Relaxed structures from a DFT study of the reaction C6H13S* + H2 → HexSH + H* at a full inhibitor layer of hexanethiol (bound by HexSH → C6H13S* + ½ H2; 5.7 per nm²) on bare Ru(0001)

They can include metastable forms and reference structures, such as a clean host or a free molecule. Learned potentials proposed many of the starting structures, and made any amorphous part.

A slab (C54H117Ru100S9), relaxed in r2SCAN+rVV10 with the first 50 atoms held:
280
Lattice="13.485 0 0 -6.7425 11.6784 0 0 0 32.5" pbc="T T F"
Ru 0 1.557 6
Ru 2.697 1.557 6
Ru 5.394 1.557 6
Ru 8.091 1.557 6
Ru 10.788 1.557 6
Ru -1.349 3.893 6
Ru 1.348 3.893 6
Ru 4.045 3.893 6
Ru 6.742 3.893 6
Ru 9.439 3.893 6
Ru -2.697 6.229 6
Ru 0 6.229 6
Ru 2.697 6.229 6
Ru 5.394 6.229 6
Ru 8.091 6.229 6
Ru -4.046 8.564 6
Ru -1.349 8.564 6
Ru 1.348 8.564 6
Ru 4.045 8.564 6
Ru 6.742 8.564 6
Ru -5.394 10.9 6
Ru -2.697 10.9 6
Ru 0 10.9 6
Ru 2.697 10.9 6
Ru 5.394 10.9 6
Ru 1.348 0.779 8.126
Ru 4.045 0.779 8.126
Ru 6.742 0.779 8.126
Ru 9.439 0.779 8.126
Ru 12.136 0.779 8.126
Ru 0 3.114 8.126
Ru 2.697 3.114 8.126
Ru 5.394 3.114 8.126
Ru 8.091 3.114 8.126
Ru 10.788 3.114 8.126
Ru -1.349 5.45 8.126
Ru 1.348 5.45 8.126
Ru 4.045 5.45 8.126
Ru 6.742 5.45 8.126
Ru 9.439 5.45 8.126
Ru -2.697 7.786 8.126
Ru 0 7.786 8.126
Ru 2.697 7.786 8.126
Ru 5.394 7.786 8.126
Ru 8.091 7.786 8.126
Ru -4.046 10.121 8.126
Ru -1.349 10.121 8.126
Ru 1.348 10.121 8.126
Ru 4.045 10.121 8.126
Ru 6.742 10.121 8.126
Ru 0 1.557 10.233
Ru 2.692 1.561 10.233
Ru 8.091 1.558 10.228
Ru 4.042 3.893 10.239
Ru 9.43 3.905 10.249
Ru -2.715 6.233 10.238
Ru 5.39 6.238 10.235
Ru -4.051 8.567 10.244
Ru -1.344 8.566 10.241
Ru 1.347 8.555 10.234
Ru 4.035 8.56 10.244
Ru 6.734 8.564 10.248
Ru -5.393 10.906 10.233
Ru -2.699 10.899 10.246
Ru 0.013 10.903 10.248
Ru 2.693 10.905 10.24
Ru 5.4 1.553 10.25
Ru 10.785 1.562 10.255
Ru -1.366 3.894 10.281
Ru 1.348 3.889 10.254
Ru 6.749 3.896 10.26
Ru -0.001 6.217 10.251
Ru 2.689 6.228 10.259
Ru 8.124 6.213 10.285
Ru 5.4 10.895 10.25
Ru 9.46 0.741 12.304
Ru 1.352 0.77 12.29
Ru 4.088 0.759 12.299
Ru 6.75 0.784 12.324
Ru 12.116 0.815 12.313
Ru -0.002 3.103 12.33
Ru 2.719 3.097 12.325
Ru 5.424 3.112 12.317
Ru 8.084 3.093 12.307
Ru 10.802 3.105 12.324
Ru 1.306 5.41 12.339
Ru 4.045 5.435 12.297
Ru -1.342 5.452 12.305
Ru 6.715 5.467 12.311
Ru -2.695 7.804 12.271
Ru 0.004 7.778 12.306
Ru 2.729 7.757 12.328
Ru 5.409 7.766 12.298
Ru 8.054 7.803 12.317
Ru -4.04 10.12 12.32
Ru -1.374 10.11 12.307
Ru 1.354 10.097 12.304
Ru 4.046 10.115 12.306
Ru 6.748 10.129 12.312
Ru 9.442 5.458 12.58
S 1.322 8.573 14.03
S 5.423 0.066 14.099
S 4.074 3.955 14.066
S 6.699 7.131 14.148
S -5.423 10.959 14.063
S 4.07 11.672 14.09
S 9.154 3.772 14.181
S -2.702 6.604 14.169
S 0.717 4.094 14.293
H -1.525 4.321 15.256
H 7.14 4.26 15.397
H -2.856 8.625 15.439
H 2.815 5.331 15.524
H -4.362 7.701 15.528
H 4.817 7.895 15.455
H 6.146 9.063 15.463
H 9.015 0.438 15.607
H 1.668 1.116 15.56
H 5.448 1.855 15.647
C -0.511 4.474 15.626
C -3.275 7.631 15.622
C 5.895 8.006 15.594
C 1.111 0.18 15.667
H 0.046 0.43 15.691
C 10.1 0.526 15.707
C 5.046 0.843 15.735
C 8.193 4.342 15.676
C 3.791 4.855 15.66
H 4.561 5.628 15.683
H 3.958 0.909 15.796
H 10.348 1.589 15.776
H 8.435 5.4 15.79
H -0.388 5.537 15.85
C 0.947 9.06 15.765
H -0.133 9.23 15.765
H 1.444 10.023 15.905
H -0.561 2.587 16.662
H 3.167 3.11 16.743
H 0.896 7.098 16.659
H 8.196 2.516 16.818
C -0.212 3.611 16.846
H 2.449 7.909 16.791
C 1.365 8.072 16.835
H 3.619 10.36 16.791
H -4.126 10.822 16.8
H -0.027 11.667 16.787
C 5.631 0.087 16.91
C 8.536 3.554 16.923
C 3.832 3.97 16.885
H 6.173 6.358 16.942
H -1.724 6.92 16.917
C -2.813 7.042 16.937
C 6.375 7.436 16.912
H -5.718 10.091 16.89
H -1.516 10.745 16.928
C -5.195 11.055 16.874
C 3.897 11.418 16.885
H 4.993 11.446 16.879
H 0.873 3.54 16.988
H 9.627 3.511 17.038
H 4.843 3.565 17.013
H 7.464 7.536 16.981
H -3.225 6.032 17.055
H -1.926 4.247 18.005
H 4.637 8.029 18.045
H 1.777 1.111 18.132
C -0.838 4.166 18.121
H 6.835 4.195 18.095
C 3.428 4.735 18.142
H 2.38 5.048 18.056
C -3.191 7.891 18.147
H -4.271 8.085 18.147
C 5.73 8.099 18.125
H -2.712 8.876 18.068
H 5.961 9.173 18.129
C 1.264 0.14 18.164
H 9.018 0.307 18.186
C 10.117 0.314 18.198
H 0.193 0.376 18.212
C 5.321 0.783 18.231
H 5.782 1.779 18.234
C 7.931 4.179 18.177
H 8.239 5.231 18.239
H 4.014 5.661 18.209
C 0.965 8.623 18.202
H -0.124 8.766 18.224
H 4.239 0.953 18.306
H 10.405 1.371 18.263
H -0.48 5.194 18.266
H 1.397 9.627 18.314
H -0.957 2.349 19.281
H 3.071 2.98 19.342
H 0.918 6.784 19.331
H 7.99 2.422 19.429
H 0.567 3.2 19.436
C -0.519 3.353 19.368
C 3.625 3.926 19.417
H 5.922 6.403 19.436
C 6.189 7.468 19.434
H 2.464 7.607 19.373
C 1.38 7.778 19.397
H -5.566 10.088 19.441
H 3.563 10.209 19.397
H -1.394 10.681 19.443
H -3.995 10.863 19.402
C -5.073 11.07 19.425
C 3.869 11.263 19.438
H 4.968 11.255 19.444
H 0.134 11.535 19.404
C 5.79 0.008 19.455
H 9.434 3.41 19.506
C 8.337 3.463 19.458
H 4.682 3.644 19.505
H -3.267 6.238 19.52
H -1.712 7.04 19.462
C -2.795 7.228 19.46
H 7.286 7.496 19.485
C -1.013 4.015 20.649
H -2.097 4.166 20.584
H 2.122 4.893 20.607
H 4.517 8.127 20.611
H -2.678 9.018 20.644
C 1.321 0.154 20.696
H 9.005 0.229 20.708
C 10.102 0.219 20.726
H 0.245 0.367 20.701
H 1.815 1.134 20.671
H 10.407 1.272 20.749
C 7.816 4.141 20.718
H 6.72 4.182 20.679
C 3.193 4.669 20.673
H -0.58 5.021 20.716
H 8.151 5.185 20.729
H 3.7 5.641 20.705
C -3.169 8.038 20.693
C 5.613 8.137 20.673
H -4.246 8.246 20.676
C 0.991 8.438 20.715
H -0.092 8.61 20.72
H 5.899 9.196 20.677
C 5.434 0.702 20.764
H 4.349 0.859 20.801
H 5.88 1.704 20.771
H 1.449 9.434 20.759
H -1.125 2.23 21.88
H 2.98 2.926 21.948
C -0.675 3.227 21.906
H 0.92 6.65 21.947
C 1.39 7.638 21.947
H 7.915 2.405 22.018
H 0.406 3.094 22.004
C 8.261 3.443 21.996
C 3.483 3.897 21.953
H 5.747 6.428 22.002
H -1.724 7.152 22.048
C -2.8 7.34 21.994
H 2.472 7.482 21.983
C 6.062 7.474 21.967
H -5.55 10.127 22.03
H 3.524 10.148 22.001
H -1.312 10.613 22.024
H -3.963 10.896 22.001
C -5.038 11.092 21.969
C 3.847 11.192 21.984
H 4.94 11.197 22.039
H 0.228 11.467 21.997
C -0.857 11.607 21.995
H 9.352 3.424 22.071
H 4.554 3.706 22.061
H -3.305 6.372 22.074
H 7.152 7.489 22.057
H -1.032 3.731 22.806
H 3.148 4.442 22.837
H 5.648 7.978 22.843
H 5.614 0.447 22.917
H 7.874 3.944 22.885
H -3.08 7.936 22.865
H 1.094 8.147 22.866
H -5.3 11.665 22.861
H 3.466 11.675 22.887

A slab (C54H119Ru100S9), relaxed in r2SCAN+rVV10 with the first 50 atoms held:
282
Lattice="13.485 0 0 -6.7425 11.6784 0 0 0 32.5" pbc="T T F"
Ru 0 1.557 6
Ru 2.697 1.557 6
Ru 5.394 1.557 6
Ru 8.091 1.557 6
Ru 10.788 1.557 6
Ru -1.349 3.893 6
Ru 1.348 3.893 6
Ru 4.045 3.893 6
Ru 6.742 3.893 6
Ru 9.439 3.893 6
Ru -2.697 6.229 6
Ru 0 6.229 6
Ru 2.697 6.229 6
Ru 5.394 6.229 6
Ru 8.091 6.229 6
Ru -4.046 8.564 6
Ru -1.349 8.564 6
Ru 1.348 8.564 6
Ru 4.045 8.564 6
Ru 6.742 8.564 6
Ru -5.394 10.9 6
Ru -2.697 10.9 6
Ru 0 10.9 6
Ru 2.697 10.9 6
Ru 5.394 10.9 6
Ru 1.348 0.779 8.126
Ru 4.045 0.779 8.126
Ru 6.742 0.779 8.126
Ru 9.439 0.779 8.126
Ru 12.136 0.779 8.126
Ru 0 3.114 8.126
Ru 2.697 3.114 8.126
Ru 5.394 3.114 8.126
Ru 8.091 3.114 8.126
Ru 10.788 3.114 8.126
Ru -1.349 5.45 8.126
Ru 1.348 5.45 8.126
Ru 4.045 5.45 8.126
Ru 6.742 5.45 8.126
Ru 9.439 5.45 8.126
Ru -2.697 7.786 8.126
Ru 0 7.786 8.126
Ru 2.697 7.786 8.126
Ru 5.394 7.786 8.126
Ru 8.091 7.786 8.126
Ru -4.046 10.121 8.126
Ru -1.349 10.121 8.126
Ru 1.348 10.121 8.126
Ru 4.045 10.121 8.126
Ru 6.742 10.121 8.126
Ru -0.002 1.559 10.242
Ru 2.691 1.562 10.235
Ru 5.402 1.553 10.248
Ru 8.091 1.559 10.227
Ru 4.042 3.892 10.239
Ru 9.431 3.905 10.248
Ru -2.716 6.233 10.24
Ru -0.001 6.218 10.246
Ru 5.39 6.238 10.235
Ru -4.051 8.567 10.247
Ru -1.345 8.565 10.237
Ru 1.348 8.557 10.233
Ru 4.034 8.56 10.24
Ru 6.733 8.565 10.247
Ru -5.393 10.907 10.234
Ru -2.699 10.899 10.246
Ru 2.694 10.905 10.24
Ru 10.785 1.563 10.257
Ru -1.365 3.895 10.283
Ru 1.348 3.888 10.254
Ru 6.751 3.897 10.26
Ru 2.692 6.231 10.254
Ru 8.125 6.215 10.285
Ru 0.014 10.902 10.251
Ru 5.399 10.895 10.25
Ru 9.46 0.74 12.3
Ru 1.354 0.773 12.294
Ru 4.089 0.758 12.297
Ru 6.749 0.783 12.324
Ru 12.116 0.822 12.314
Ru -0.005 3.112 12.343
Ru 2.719 3.096 12.326
Ru 5.425 3.112 12.316
Ru 8.086 3.093 12.306
Ru 10.804 3.106 12.325
Ru 1.313 5.42 12.327
Ru 4.045 5.434 12.296
Ru -1.34 5.455 12.305
Ru 6.715 5.468 12.311
Ru -2.695 7.802 12.274
Ru 0.01 7.78 12.299
Ru 2.727 7.757 12.327
Ru 5.406 7.769 12.297
Ru 8.053 7.804 12.317
Ru -4.041 10.122 12.321
Ru -1.375 10.109 12.305
Ru 1.355 10.097 12.312
Ru 4.044 10.122 12.302
Ru 6.748 10.131 12.311
Ru 9.442 5.457 12.583
S 1.293 8.563 14.046
S 5.421 0.055 14.095
S 4.095 3.949 14.066
S 6.69 7.143 14.15
S -5.432 10.963 14.066
S 4.028 11.606 14.102
S 9.15 3.767 14.188
S -2.724 6.614 14.182
S 0.757 4.159 14.279
H -1.401 4.309 15.408
H 7.126 4.277 15.379
H -2.921 8.65 15.425
H 6.123 9.088 15.444
H 2.022 11.497 15.392
H -4.412 7.705 15.514
H 4.821 7.889 15.482
C 9.764 0.191 15.628
H 1.607 1.135 15.555
H 5.438 1.833 15.646
C -0.396 4.67 15.632
H 2.964 5.399 15.56
H -0.425 5.761 15.633
C -3.325 7.652 15.618
C 5.899 8.028 15.598
C 1.073 0.187 15.666
H 0.002 0.403 15.69
C 5.034 0.822 15.73
H 9.704 1.275 15.734
C 8.176 4.345 15.672
C 3.91 4.86 15.669
H 4.729 5.581 15.665
H -0.394 8.674 15.718
H 3.945 0.891 15.79
H 11.812 2.064 15.77
H 8.431 5.399 15.792
C 0.688 8.825 15.773
H 0.87 9.882 15.974
H 11.755 2.099 16.514
H 1.041 6.917 16.722
H 8.126 2.521 16.814
H 0.257 3.016 16.833
H 3.16 3.203 16.811
C 1.329 7.966 16.846
H 2.422 8.003 16.757
H 3.454 10.132 16.828
H -4.139 10.884 16.82
C 3.647 11.211 16.846
H 4.737 11.325 16.802
H -0.037 11.657 16.779
C 5.619 0.061 16.902
C 8.495 3.548 16.92
C 3.934 3.976 16.896
C 0.143 4.101 16.934
H -1.777 6.957 16.922
C -2.864 7.088 16.945
C 6.418 7.491 16.915
H -5.708 10.105 16.9
H -1.515 10.715 16.909
C -5.216 11.084 16.881
H 4.894 3.453 16.954
H 9.584 3.476 17.037
H 6.261 6.407 16.958
H 7.502 7.635 16.968
H 1.151 4.491 17.109
H -3.28 6.083 17.088
H -1.777 4.158 17.923
H -2.729 8.942 18.04
C 9.879 0.152 18.143
H 1.685 1.161 18.121
H 10.128 1.221 18.145
H 6.807 4.224 18.092
C -0.732 4.419 18.14
H 2.757 5.295 18.134
C -3.228 7.968 18.138
H 4.675 8.008 18.078
C 5.764 8.141 18.131
H -4.302 8.186 18.131
H 5.935 9.225 18.109
H 8.782 0.105 18.172
C 1.204 0.174 18.158
H 0.123 0.372 18.189
C 5.308 0.746 18.229
H 5.789 1.732 18.245
C 7.902 4.188 18.173
C 3.725 4.782 18.175
H 8.231 5.233 18.233
H 4.479 5.577 18.23
H -0.203 8.535 18.248
C 0.894 8.49 18.213
H 4.229 0.938 18.296
H -0.728 5.501 18.314
H 1.233 9.53 18.308
H -0.434 2.62 19.286
H 4.804 11.184 19.339
H 7.932 2.431 19.427
H 3.097 3.092 19.356
C -0.285 3.701 19.407
C 3.8 3.933 19.437
H 0.995 6.676 19.378
H 2.487 7.599 19.366
C 6.288 7.563 19.44
C 1.394 7.699 19.413
H 3.412 10.125 19.434
H -1.456 10.637 19.429
H -4.039 10.964 19.424
C -5.124 11.134 19.433
C 3.707 11.183 19.397
H 0.093 11.449 19.398
C -0.988 11.63 19.448
H 9.394 3.392 19.496
H 4.796 3.479 19.511
C 8.298 3.466 19.454
H 0.797 3.84 19.543
H -3.328 6.34 19.54
H 6.092 6.483 19.466
H -1.769 7.132 19.483
C -2.849 7.326 19.467
H 7.381 7.661 19.469
H -5.584 10.137 19.455
H -2.093 4.096 20.505
H 10.341 1.253 20.638
H 4.599 8.133 20.641
H -2.724 9.133 20.623
C 1.229 0.221 20.69
H 8.915 0.243 20.706
C 10.012 0.207 20.676
H 0.144 0.388 20.679
H 1.682 1.22 20.657
C -1.01 4.183 20.657
H 6.7 4.216 20.682
C 7.795 4.155 20.715
C 3.504 4.721 20.704
H 2.483 5.114 20.651
H 8.151 5.193 20.723
H 4.158 5.601 20.742
C -3.224 8.16 20.684
C 5.693 8.215 20.68
H -4.298 8.379 20.656
C 0.996 8.362 20.727
H -0.093 8.5 20.74
H 5.91 9.289 20.662
C 5.417 0.649 20.76
H 4.338 0.842 20.796
H 5.896 1.636 20.771
H -0.816 5.254 20.79
H 1.421 9.373 20.754
H -0.851 2.366 21.833
C -0.604 3.428 21.915
C 3.797 11.226 21.942
H 7.872 2.419 22.018
H 3.032 3.013 21.957
C 8.235 3.451 21.992
C 3.673 3.9 21.975
H 5.955 6.543 22.039
H 0.976 6.594 21.987
C -2.873 7.48 22
H 2.516 7.452 21.982
C 1.431 7.589 21.963
C 6.208 7.605 21.976
H 7.297 7.683 22.041
H -5.593 10.21 22.048
H 3.461 10.187 22.014
H -1.38 10.556 22.015
H -4.035 11.035 22.022
C -5.116 11.192 21.978
H 4.89 11.215 21.954
H 0.182 11.368 21.994
C -0.899 11.538 21.99
H 9.326 3.414 22.06
H 0.474 3.502 22.083
H 4.704 3.552 22.085
H -3.377 6.513 22.087
H -1.798 7.296 22.074
H 10.202 0.072 22.838
H -1.107 3.82 22.801
H 1.336 0.09 22.859
H 5.584 0.382 22.912
H 7.862 3.96 22.883
H 3.417 4.478 22.865
H -3.167 8.089 22.858
H 1.143 8.107 22.88
H 5.786 8.103 22.852

A slab (C54H119Ru100S9), relaxed in r2SCAN+rVV10 with the first 50 atoms held:
282
Lattice="13.485 0 0 -6.7425 11.6784 0 0 0 32.5" pbc="T T F"
Ru 0 1.557 6
Ru 2.697 1.557 6
Ru 5.394 1.557 6
Ru 8.091 1.557 6
Ru 10.788 1.557 6
Ru -1.349 3.893 6
Ru 1.348 3.893 6
Ru 4.045 3.893 6
Ru 6.742 3.893 6
Ru 9.439 3.893 6
Ru -2.697 6.229 6
Ru 0 6.229 6
Ru 2.697 6.229 6
Ru 5.394 6.229 6
Ru 8.091 6.229 6
Ru -4.046 8.564 6
Ru -1.349 8.564 6
Ru 1.348 8.564 6
Ru 4.045 8.564 6
Ru 6.742 8.564 6
Ru -5.394 10.9 6
Ru -2.697 10.9 6
Ru 0 10.9 6
Ru 2.697 10.9 6
Ru 5.394 10.9 6
Ru 1.348 0.779 8.126
Ru 4.045 0.779 8.126
Ru 6.742 0.779 8.126
Ru 9.439 0.779 8.126
Ru 12.136 0.779 8.126
Ru 0 3.114 8.126
Ru 2.697 3.114 8.126
Ru 5.394 3.114 8.126
Ru 8.091 3.114 8.126
Ru 10.788 3.114 8.126
Ru -1.349 5.45 8.126
Ru 1.348 5.45 8.126
Ru 4.045 5.45 8.126
Ru 6.742 5.45 8.126
Ru 9.439 5.45 8.126
Ru -2.697 7.786 8.126
Ru 0 7.786 8.126
Ru 2.697 7.786 8.126
Ru 5.394 7.786 8.126
Ru 8.091 7.786 8.126
Ru -4.046 10.121 8.126
Ru -1.349 10.121 8.126
Ru 1.348 10.121 8.126
Ru 4.045 10.121 8.126
Ru 6.742 10.121 8.126
Ru -0.001 1.558 10.228
Ru 2.694 1.561 10.234
Ru 8.092 1.557 10.227
Ru 4.041 3.894 10.24
Ru 9.431 3.902 10.247
Ru -2.714 6.234 10.235
Ru 5.39 6.24 10.236
Ru -4.052 8.567 10.241
Ru -1.346 8.568 10.242
Ru 1.348 8.555 10.234
Ru -5.393 10.903 10.235
Ru -2.699 10.9 10.245
Ru 0.012 10.905 10.247
Ru 2.692 10.906 10.24
Ru 5.401 1.553 10.251
Ru 10.786 1.56 10.255
Ru -1.367 3.894 10.279
Ru 1.347 3.889 10.252
Ru 6.748 3.897 10.261
Ru -0.001 6.217 10.25
Ru 2.691 6.229 10.256
Ru 8.125 6.216 10.281
Ru 4.035 8.558 10.252
Ru 6.734 8.565 10.254
Ru 5.402 10.894 10.253
Ru 9.458 0.738 12.307
Ru 1.353 0.773 12.282
Ru 4.089 0.762 12.303
Ru 6.746 0.778 12.323
Ru 12.116 0.811 12.314
Ru -0.004 3.103 12.327
Ru 2.72 3.102 12.324
Ru 5.422 3.111 12.316
Ru 8.08 3.091 12.306
Ru 10.802 3.103 12.324
Ru -1.341 5.449 12.303
Ru 1.306 5.41 12.336
Ru 4.047 5.438 12.292
Ru 6.734 5.455 12.3
Ru -2.7 7.804 12.272
Ru -0.007 7.775 12.303
Ru 2.719 7.758 12.33
Ru 5.404 7.774 12.32
Ru 8.049 7.789 12.317
Ru -4.038 10.122 12.32
Ru -1.372 10.108 12.303
Ru 1.35 10.095 12.302
Ru 4.045 10.115 12.307
Ru 6.755 10.135 12.322
Ru 9.442 5.456 12.577
S 1.299 8.571 14.029
S 10.815 0.009 14.089
S 5.429 0.115 14.123
S 4.074 3.969 14.068
S -5.383 10.994 14.075
S 9.164 3.765 14.174
S -2.692 6.592 14.165
S 6.707 7.226 14.167
S 0.711 4.093 14.289
H -1.526 4.281 15.267
H 3.757 8.053 15.255
H 1.749 1.271 15.416
H 7.182 4.295 15.431
H -2.923 8.625 15.408
H 2.776 5.346 15.487
H -4.381 7.629 15.514
H 5.729 8.941 15.549
C 1.247 0.325 15.636
H 5.729 1.982 15.569
C -0.515 4.483 15.622
C 3.773 4.917 15.628
H 4.505 5.726 15.599
C -3.295 7.617 15.608
H 0.176 0.531 15.725
H 9.108 0.506 15.686
C 10.198 0.586 15.728
C 5.218 1.029 15.723
C 8.243 4.353 15.687
C 6.598 8.298 15.685
H 7.487 8.925 15.656
H 0.07 9.656 15.712
H 4.148 1.226 15.816
H 10.459 1.647 15.759
H 8.51 5.406 15.789
H -0.426 5.556 15.804
C 1.042 9.157 15.754
H 1.813 9.918 15.904
H 3.876 8.087 15.994
H -0.48 2.634 16.726
H 0.352 7.327 16.657
H 6.831 0.097 16.8
H 8.229 2.536 16.844
H 3.235 3.2 16.799
H 5.834 6.624 16.81
H 2.07 7.613 16.844
C 1.096 8.107 16.846
H 3.755 10.442 16.834
H -3.852 11.19 16.763
C 5.754 0.268 16.918
C 8.599 3.565 16.931
C -0.174 3.678 16.869
C 3.869 4.091 16.889
H -1.729 6.992 16.93
C -2.82 7.08 16.94
C 6.531 7.458 16.945
H -5.351 10.306 16.949
C -4.937 11.315 16.864
C 4.039 11.499 16.899
H 5.135 11.523 16.855
H 9.691 3.493 17.014
H 0.915 3.657 17.004
H 4.896 3.73 17.018
H -1.456 10.955 16.962
H -3.201 6.063 17.09
H 7.508 6.997 17.121
H -1.905 4.271 18.026
H 2.387 5.154 18.04
H -2.792 8.961 17.997
C 1.474 0.411 18.136
H 1.913 1.417 18.087
C -0.813 4.251 18.13
H 6.956 4.287 18.14
C 3.45 4.892 18.119
H 3.992 5.847 18.139
C -3.231 7.961 18.117
H -4.318 8.11 18.114
H 5.056 8.536 18.09
C 10.302 0.415 18.219
H 9.204 0.451 18.222
H 0.388 0.567 18.182
C 5.484 1.011 18.223
H 5.992 1.984 18.203
C 8.05 4.216 18.198
H -0.506 5.3 18.232
C 6.115 8.256 18.178
C 0.848 8.767 18.202
H 6.669 9.203 18.22
H 1.407 9.712 18.245
H 4.412 1.236 18.294
H 10.632 1.461 18.28
H 8.41 5.252 18.251
H -0.211 9.046 18.284
H 2.32 7.688 19.34
H 6.998 0.05 19.423
H -0.813 2.47 19.351
H 3.194 3.169 19.387
C -0.437 3.501 19.401
C 3.703 4.143 19.421
H 5.857 6.501 19.406
H 0.729 6.955 19.376
H -1.713 7.217 19.45
C 1.249 7.922 19.403
H 3.671 10.306 19.416
H -5.226 10.368 19.424
H -3.724 11.266 19.397
H 5.135 11.271 19.439
C -4.815 11.386 19.408
C 5.917 0.24 19.462
H 8.069 2.464 19.459
H 0.657 3.416 19.461
H 9.551 3.394 19.497
C 8.457 3.491 19.473
H 4.774 3.913 19.503
C -2.801 7.365 19.452
C 6.343 7.484 19.471
H -1.301 10.928 19.46
C 4.038 11.341 19.451
H -3.234 6.361 19.554
H 7.416 7.274 19.577
H -2.049 4.259 20.607
H 2.174 5.092 20.594
H -4.274 8.383 20.643
H 4.763 8.363 20.63
H -2.728 9.197 20.575
C 10.325 0.323 20.747
C 1.504 0.439 20.674
H 9.23 0.393 20.745
H 0.416 0.578 20.658
H 1.929 1.45 20.666
C -0.957 4.174 20.665
C 7.99 4.199 20.738
H 6.896 4.287 20.721
C 3.253 4.905 20.658
H -0.583 5.205 20.698
H 8.368 5.228 20.733
H 3.727 5.894 20.661
C -3.191 8.206 20.659
C 5.847 8.216 20.71
C 0.954 8.626 20.722
H 6.282 9.223 20.73
H 1.449 9.605 20.719
C 5.572 0.959 20.76
H 4.492 1.146 20.789
H 10.687 1.358 20.765
H 6.044 1.949 20.761
H -0.12 8.838 20.78
H -0.95 2.423 21.949
C -0.561 3.445 21.941
H 2.47 7.659 21.937
C 1.391 7.837 21.949
H 7.075 0.014 22.009
C 5.994 0.184 22
H 3.1 3.192 21.982
H 0.527 3.381 22.031
C 8.434 3.497 22.014
C 3.577 4.176 21.954
H 5.743 6.483 22.01
H 0.901 6.86 21.986
H -1.716 7.398 22.03
C 6.178 7.486 22.004
C -2.797 7.559 21.98
H 3.667 10.246 22.02
H -5.288 10.402 22
H -1.229 10.88 22.031
H 5.141 11.211 22.033
H -3.75 11.261 22.002
C 4.05 11.27 21.997
C -4.834 11.396 21.952
H 8.052 2.473 22.054
H 9.525 3.44 22.069
H 4.654 4.016 22.056
H -3.278 6.584 22.096
H 7.259 7.374 22.124
H 1.599 0.27 22.841
H -0.941 3.954 22.83
H 3.237 4.736 22.828
H -3.083 8.177 22.834
H 10.455 0.095 22.905
H 5.731 0.714 22.917
H 8.082 4.02 22.905
H 5.799 8.021 22.877
H 1.149 8.367 22.872
